Relaxed structures: Fm-3m Pd(111) on C2/c Nb2O5(100)

4 cells of Pd(111) on 1 of Nb2O5(100), with [1-21] along [010]; the film is strained by +2.0% and +0.6% in the plane and −1.0% along its normal. The learned potential PET-MAD placed the film on the substrate, for up to three pairs of terminations. DFT then relaxed up to 6 Å on each side of the interface, with the rest of the substrate held and the rest of the film rigid, and the same atoms of each slab alone.

The interface (Nb12O30Pd24), relaxed in r2SCAN+rVV10:
66
Lattice="4.868 0 0 0 5.5447 0 0 0 44.8" pbc="T T F"
O 4.728 2.349 7.112
O 0.142 5.122 7.115
Nb 3.782 0.767 7.913
O 2.331 2.125 7.897
Nb 1.077 3.539 7.912
O 2.537 4.896 7.894
O 4.353 0.87 9.704
O 0.513 3.641 9.704
O 2.152 0.005 11.04
O 2.714 2.777 11.04
Nb 3.685 1.32 11.441
Nb 1.184 4.093 11.441
O 0.352 2.2 12.247
O 4.516 4.972 12.247
O 2.786 1.142 13.339
O 2.082 3.915 13.339
Nb 1.259 2.033 14.154
Nb 3.609 4.805 14.154
O 0.276 0.571 14.536
O 4.592 3.344 14.536
O 1.948 2.5 15.876
O 2.92 5.272 15.876
O 4.592 1.657 17.215
O 0.276 4.429 17.215
Nb 3.609 0.195 17.598
Nb 1.259 2.967 17.598
O 2.082 1.086 18.413
O 2.786 3.858 18.413
O 4.516 0.025 19.507
O 0.349 2.799 19.507
Nb 1.179 0.92 20.316
Nb 3.688 3.692 20.321
O 2.708 2.23 20.718
O 2.157 5.003 20.718
O 0.491 1.364 22.044
O 4.364 4.136 22.052
O 2.663 0.388 23.684
O 2.196 3.155 23.672
Nb 1.138 1.619 23.81
Nb 3.715 4.393 23.822
O 4.598 2.689 24.556
O 0.268 5.458 24.553
Pd 2.442 1.235 26.586
Pd 0.008 2.618 26.627
Pd 2.496 4.012 26.579
Pd 0.052 5.395 26.633
Pd 4.066 1.218 28.848
Pd 1.619 2.598 28.822
Pd 4.062 4.001 28.844
Pd 1.638 5.374 28.846
Pd 0.794 1.21 31.043
Pd 3.225 2.598 31.039
Pd 0.794 3.979 31.03
Pd 3.232 5.37 31.053
Pd 2.398 1.208 33.241
Pd 4.832 2.594 33.241
Pd 2.398 3.98 33.241
Pd 4.832 5.367 33.241
Pd 4.015 1.206 35.438
Pd 1.581 2.592 35.438
Pd 4.015 3.978 35.438
Pd 1.581 5.364 35.438
Pd 0.765 1.208 37.664
Pd 3.199 2.594 37.664
Pd 0.765 3.98 37.664
Pd 3.199 5.367 37.664

The strained slab of Fm-3m Pd(111) alone (Pd24), relaxed in r2SCAN+rVV10:
24
Lattice="4.868 0 0 0 5.5447 0 0 0 25.6" pbc="T T F"
Pd 2.465 1.218 7.28
Pd 0.03 2.604 7.28
Pd 2.46 3.991 7.278
Pd 0.029 5.377 7.279
Pd 4.061 1.216 9.506
Pd 1.626 2.603 9.505
Pd 4.059 3.989 9.505
Pd 1.627 5.376 9.506
Pd 0.794 1.214 11.702
Pd 3.228 2.599 11.7
Pd 0.794 3.986 11.701
Pd 3.229 5.372 11.702
Pd 2.401 1.212 13.899
Pd 4.835 2.598 13.899
Pd 2.401 3.985 13.899
Pd 4.835 5.371 13.899
Pd 4.018 1.21 16.096
Pd 1.584 2.596 16.096
Pd 4.018 3.982 16.096
Pd 1.584 5.368 16.096
Pd 0.768 1.212 18.322
Pd 3.202 2.598 18.322
Pd 0.768 3.985 18.322
Pd 3.202 5.371 18.322
